Relaxed point defects in Mg2Cd3Se5 (I-4m2)

Each is one defect in a periodic cell, named by the atoms that it adds and removes. Nearby atoms may have rearranged, and its site needn't be the most stable one. Unless it was free, the lattice is the bulk crystal's, which may come from another functional.

As in place of one Se atom (AsCd15Mg10Se24, charge +1, atomic moments summing to 1.2 μB), relaxed in r2SCAN+rVV10:
50
Lattice="8.5453 4.2727 0 4.2727 -8.5453 0 2.1363 2.1363 -15.013" pbc="T T T"
Cd 6.41 -6.403 -15.008
Se 6.407 -4.267 -13.453
Se 10.689 -4.277 -13.47
Se 6.416 0.007 -13.458
Se 10.667 0.001 -13.471
Se 10.671 4.274 -13.457
Mg 8.557 -4.259 -12.07
Mg 4.272 0.01 -12.078
Mg 12.8 0.001 -12.073
Mg 8.54 4.26 -12.052
Mg 8.546 0.021 -12.047
Se 4.236 -2.126 -10.657
Se 8.568 -2.129 -10.632
Se 12.776 -2.133 -10.637
Se 4.291 2.146 -10.642
Se 8.541 2.142 -10.595
Cd 6.399 -6.384 -9.172
Cd 6.389 -2.187 -9.173
Cd 6.403 2.099 -9.057
Cd 10.682 2.175 -9.06
Cd 10.673 -2.142 -9.039
As 6.422 -4.271 -7.516
Se 10.589 -4.3 -7.496
Se 6.43 -0.086 -7.529
Se 10.774 0.024 -7.507
Se 2.117 0.082 -7.516
Cd 4.279 0.006 -5.981
Cd 8.579 -0.008 -5.979
Cd 8.506 4.271 -5.975
Cd 4.298 -4.269 -5.845
Cd 8.499 -4.299 -5.841
Se 4.288 -6.44 -4.384
Se 4.294 -2.101 -4.384
Se 8.566 -2.114 -4.389
Se 4.289 2.091 -4.364
Se 8.56 2.131 -4.434
Mg 2.134 -2.138 -2.978
Mg 6.433 -2.126 -2.956
Mg 6.449 2.14 -2.971
Mg 6.421 -6.427 -2.945
Mg 10.696 -2.131 -2.949
Se 6.413 -4.274 -1.57
Se 10.691 -4.274 -1.564
Se 2.134 -0.017 -1.555
Se 6.42 0.01 -1.564
Se 10.691 0.009 -1.56
Cd 4.284 -4.269 0
Cd 8.549 -4.274 -0.01
Cd 4.281 -0.004 -0.014
Cd 8.552 0.005 -0.005

As in place of one Se atom (AsCd15Mg10Se24, charge +3), relaxed in r2SCAN+rVV10:
50
Lattice="8.5453 4.2727 0 4.2727 -8.5453 0 2.1363 2.1363 -15.013" pbc="T T T"
Cd 6.318 2.193 -14.927
Se 6.401 -4.281 -13.463
Se 6.423 -0.078 -13.503
Se 10.753 -0.064 -13.536
Se 10.567 4.231 -13.544
Se 10.659 -4.207 -13.364
Mg 8.599 0.43 -12.439
Mg 4.191 -0.215 -12.297
Mg 8.499 -4.479 -12.083
Mg 12.835 -0.101 -12.074
Mg 8.553 4.355 -12.007
Se 4.367 1.849 -10.876
Se 4.132 -2.222 -10.705
Se 8.606 2.164 -10.646
Se 12.974 -2.105 -10.498
Se 8.429 -2.809 -9.972
Cd 6.176 -1.618 -9.363
Cd 6.418 1.959 -9.296
Cd 6.733 -6.379 -9.141
Cd 10.668 2.223 -9.03
Cd 10.947 -2.212 -8.905
As 8.013 -4.204 -8.017
Se 10.441 -4.521 -7.597
Se 10.637 0.013 -7.57
Se 1.928 0.11 -7.554
Se 6.292 0.048 -7.463
Cd 4.061 0.049 -6.035
Cd 8.49 0.046 -6.034
Cd 8.546 4.255 -5.783
Cd 3.734 -4.181 -5.591
Cd 8.541 -4.017 -5.36
Se 4.21 -6.389 -4.377
Se 4.223 -1.993 -4.382
Se 4.209 2.146 -4.439
Se 8.501 2.109 -4.385
Se 8.531 -1.815 -4.177
Mg 6.38 -6.392 -2.957
Mg 6.352 2.116 -2.965
Mg 2.088 -2.05 -2.909
Mg 6.315 -2.053 -2.881
Mg 10.696 -2.091 -2.814
Se 6.409 -4.25 -1.63
Se 10.648 -4.293 -1.595
Se 6.301 0.049 -1.49
Se 2.096 0.066 -1.524
Se 10.709 0.083 -1.536
Cd 4.328 -4.334 -0.053
Cd 8.513 -4.349 -0.066
Cd 8.524 -0.031 -0.087
Cd 12.76 -4.28 -0.015

As in place of one Se atom (AsCd15Mg10Se24, charge +2, atomic moments summing to 0.5 μB), relaxed in r2SCAN+rVV10:
50
Lattice="8.5453 4.2727 0 4.2727 -8.5453 0 2.1363 2.1363 -15.013" pbc="T T T"
Cd 6.432 -2.143 -14.993
Cd 10.7 -2.111 -14.955
Cd 6.386 2.164 -14.978
Cd 10.666 6.368 -14.964
Se 6.38 -4.285 -13.475
Se 6.407 0.004 -13.486
Se 10.663 4.223 -13.45
Se 10.717 -4.253 -13.438
Se 10.745 0.031 -13.431
Mg 8.536 -4.264 -12.14
Mg 4.275 -0.137 -12.116
Mg 8.555 0.129 -12.145
Mg 12.854 -0.029 -11.995
Mg 8.564 4.31 -12.021
Se 8.562 -2.052 -10.831
Se 4.232 2.066 -10.839
Se 4.358 -2.18 -10.551
Se 8.531 2.181 -10.593
Se 12.872 -2.144 -10.517
Cd 6.293 2.074 -9.257
Cd 10.611 -2.104 -9.223
Cd 6.542 -6.458 -9.086
Cd 6.566 -1.992 -9.121
Cd 10.704 2.089 -9.137
As 7.367 -4.233 -7.89
Se 9.782 -4.273 -7.795
Se 2.11 -0.049 -7.562
Se 10.718 -0.048 -7.567
Se 6.42 0.093 -7.539
Cd 4.276 -0.022 -6.06
Cd 8.562 0.024 -6.049
Cd 3.879 -4.25 -5.659
Cd 8.948 4.231 -5.659
Cd 8.569 -4.278 -5.327
Se 4.29 -2.073 -4.38
Se 8.542 2.067 -4.36
Se 4.278 -6.417 -4.327
Se 8.546 -1.971 -4.292
Se 4.246 1.963 -4.291
Mg 2.147 -2.127 -2.904
Mg 6.393 -2.109 -2.881
Mg 6.416 2.103 -2.891
Mg 6.407 -6.402 -2.829
Mg 10.683 -2.155 -2.849
Se 10.675 -4.304 -1.538
Se 6.441 -4.247 -1.527
Se 2.108 -0.011 -1.516
Se 6.397 -0.002 -1.499
Se 10.717 0.009 -1.549
Cd 8.569 -0.014 -0.009

As in place of one Se atom (AsCd30Mg20Se49, charge -1), relaxed in r2SCAN+rVV10:
100
Lattice="12.818 -4.2727 0 -4.2727 -12.818 0 2.1363 2.1363 -15.013" pbc="T T T"
Cd -2.135 -10.678 -15.01
Cd 2.133 -10.679 -15.011
Cd 6.41 -10.687 -15.002
Cd 6.403 -6.408 -15.009
Cd 10.68 -2.138 -15.004
Se 2.135 -8.545 -13.451
Se 6.403 -8.542 -13.453
Se 10.681 -8.544 -13.458
Se 2.143 -4.268 -13.462
Se 10.676 -4.284 -13.458
Se 2.139 -0.005 -13.458
Se 6.419 -0.003 -13.456
Se 6.413 -12.823 -13.445
Se 10.683 -12.819 -13.446
Se 6.41 -4.271 -13.449
Mg 4.277 -12.813 -12.029
Mg 8.549 -12.816 -12.01
Mg 0.001 -8.545 -12.012
Mg 4.27 -8.547 -12.03
Mg 8.543 -8.542 -12.037
Mg 0.005 -4.27 -12.041
Mg 4.273 -4.276 -12.035
Mg 8.547 -4.267 -12.033
Mg 12.816 -4.273 -12.041
Mg 4.279 -0.002 -12.039
Se 8.546 -14.973 -10.639
Se 0 -10.702 -10.639
Se 4.274 -10.68 -10.617
Se 8.548 -10.66 -10.637
Se 0.001 -6.389 -10.639
Se 4.274 -6.409 -10.62
Se 8.547 -6.4 -10.624
Se 12.819 -6.408 -10.63
Se 4.273 -2.143 -10.625
Se 8.547 -2.134 -10.619
Cd 2.119 -10.664 -9.061
Cd 6.428 -10.699 -9.061
Cd 2.117 -6.435 -9.061
Cd 6.411 -6.417 -9.055
Cd 10.687 -6.396 -9.05
Cd 2.134 -2.15 -9.051
Cd 6.41 -2.128 -9.056
Cd 10.704 -2.111 -9.06
Cd 10.684 -10.768 -9.003
Cd -2.137 -10.599 -9.005
Se 2.114 -12.812 -7.506
Se 6.389 -12.814 -7.489
Se 2.155 -8.55 -7.49
Se 6.43 -8.552 -7.506
As -2.139 -8.549 -7.505
Se 10.686 -8.528 -7.522
Se 2.13 -4.295 -7.506
Se 6.409 -4.273 -7.505
Se 10.688 -4.252 -7.504
Se 2.132 -0.02 -7.521
Cd 4.258 -12.815 -5.959
Cd 8.628 -12.819 -6.005
Cd 8.571 -8.568 -5.951
Cd -0.086 -8.545 -6.008
Cd 4.286 -8.549 -5.959
Cd 4.264 -4.274 -5.954
Cd 8.554 -4.273 -5.954
Cd -0.026 -12.797 -5.95
Cd -0.018 -4.292 -5.95
Cd 12.835 -4.256 -5.949
Se 8.525 -14.955 -4.371
Se 0.021 -10.68 -4.373
Se 4.274 -10.682 -4.381
Se 8.527 -10.683 -4.372
Se 0.023 -6.411 -4.373
Se 4.282 -6.41 -4.386
Se 8.548 -6.411 -4.392
Se 0.001 -2.138 -4.393
Se 4.273 -2.136 -4.392
Se 8.538 -2.137 -4.385
Mg 6.406 -14.959 -2.971
Mg -2.135 -10.68 -2.999
Mg 2.138 -10.683 -2.97
Mg 6.409 -10.679 -2.971
Mg 10.684 -10.683 -3
Mg 2.141 -6.402 -2.973
Mg 6.416 -6.407 -2.977
Mg 10.686 -6.409 -2.981
Mg 2.135 -2.13 -2.98
Mg 6.404 -2.135 -2.975
Se -2.137 -12.813 -1.56
Se 2.141 -12.822 -1.551
Se 6.404 -12.819 -1.552
Se -2.138 -8.544 -1.566
Se 2.136 -8.542 -1.556
Se 6.399 -8.539 -1.556
Se 10.68 -8.547 -1.567
Se 2.145 -4.263 -1.557
Se 6.412 -4.272 -1.56
Se 10.676 -4.279 -1.552
Cd 8.549 -12.825 0.001
Cd 8.545 -8.551 -0.009
Cd -0.007 -8.548 -0.002
Cd -0.002 -4.271 -0.01
Cd 4.276 -4.272 0.002

As in place of one Se atom (AsCd30Mg20Se49, atomic moments summing to 0.6 μB), relaxed in r2SCAN+rVV10:
100
Lattice="12.818 -4.2727 0 -4.2727 -12.818 0 2.1363 2.1363 -15.013" pbc="T T T"
Cd 6.413 -10.691 -15.006
Cd 10.68 -10.68 -15.01
Cd 6.403 -6.4 -15.008
Cd 10.69 -6.404 -15.008
Cd 2.143 -2.14 -15.003
Cd 2.134 2.126 -15.009
Se 6.409 -12.835 -13.459
Se 10.685 -12.822 -13.456
Se 2.147 -8.547 -13.461
Se 6.395 -8.541 -13.465
Se 10.684 -8.543 -13.452
Se 6.428 -0.019 -13.465
Se 2.137 -4.279 -13.443
Se 6.411 -4.273 -13.438
Se 10.694 -4.269 -13.442
Se 2.142 -0.005 -13.446
Mg 8.533 -8.519 -12.06
Mg 4.293 -0.029 -12.057
Mg 4.282 -12.823 -12.033
Mg 8.544 -12.832 -12.046
Mg 0.011 -8.537 -12.05
Mg 4.273 -8.549 -12.03
Mg -0.003 -4.276 -12.026
Mg 4.272 -4.28 -12.024
Mg 8.555 -4.267 -12.027
Mg 12.83 -4.27 -12.02
Se 0.072 -10.702 -10.682
Se 8.482 -10.664 -10.684
Se 8.587 -14.949 -10.6
Se 4.278 -10.686 -10.612
Se -0.028 -6.415 -10.609
Se 4.252 -6.418 -10.605
Se 8.54 -6.405 -10.613
Se 12.821 -6.411 -10.613
Se 4.284 -2.142 -10.61
Se 8.575 -2.133 -10.603
Cd 10.578 -10.745 -9.103
Cd -2.017 -10.627 -9.092
Cd 6.4 -6.413 -9.058
Cd 10.682 -6.421 -9.054
Cd 2.142 -2.131 -9.054
Cd 6.427 -2.14 -9.057
Cd 2.151 -10.68 -9.044
Cd 6.405 -10.692 -9.043
Cd 2.109 -6.424 -9.046
Cd 10.717 -2.129 -9.044
Se 2.159 -12.824 -7.5
Se 6.457 -12.818 -7.478
As 10.678 -12.817 -7.512
Se 2.092 -8.554 -7.48
Se 10.669 -8.581 -7.531
Se 6.39 -8.548 -7.502
Se 2.13 -4.272 -7.507
Se 6.412 -4.277 -7.506
Se 10.694 -4.283 -7.506
Se 2.154 0.026 -7.526
Cd 0.006 -12.844 -5.962
Cd 4.299 -12.823 -5.95
Cd 4.25 -8.549 -5.952
Cd 8.545 -8.532 -5.965
Cd -0.019 -4.297 -5.965
Cd 4.269 -4.287 -5.962
Cd 8.554 -4.268 -5.961
Cd 12.84 -4.26 -5.961
Cd 8.62 -12.716 -5.9
Cd -0.071 -8.663 -5.909
Se 8.556 -14.935 -4.403
Se 4.276 -10.684 -4.392
Se -0.008 -6.441 -4.411
Se 4.273 -6.415 -4.394
Se 8.551 -6.401 -4.399
Se 4.274 -2.158 -4.397
Se 0.004 -2.145 -4.418
Se 8.552 -2.14 -4.392
Se 0.019 -10.757 -4.329
Se 8.531 -10.613 -4.327
Mg 6.419 -14.949 -2.982
Mg -2.145 -10.696 -2.957
Mg 10.696 -10.672 -2.96
Mg 2.13 -6.42 -2.989
Mg 6.413 -6.411 -2.984
Mg 10.691 -6.406 -2.987
Mg 2.134 -2.151 -2.985
Mg 6.412 -2.145 -2.981
Mg 2.162 -10.698 -2.948
Mg 6.39 -10.665 -2.946
Se -2.142 -12.84 -1.555
Se 6.409 -12.817 -1.558
Se -2.135 -8.546 -1.557
Se 2.137 -8.545 -1.561
Se 10.695 -8.531 -1.552
Se 2.132 -4.287 -1.565
Se 6.41 -4.281 -1.566
Se 10.688 -4.271 -1.568
Se 2.144 -12.838 -1.549
Se 6.406 -8.527 -1.54
Cd 0.001 -12.827 0
Cd 0.004 -8.545 0.001
Cd 4.274 -4.288 -0.008
Cd 8.547 -4.283 -0.01
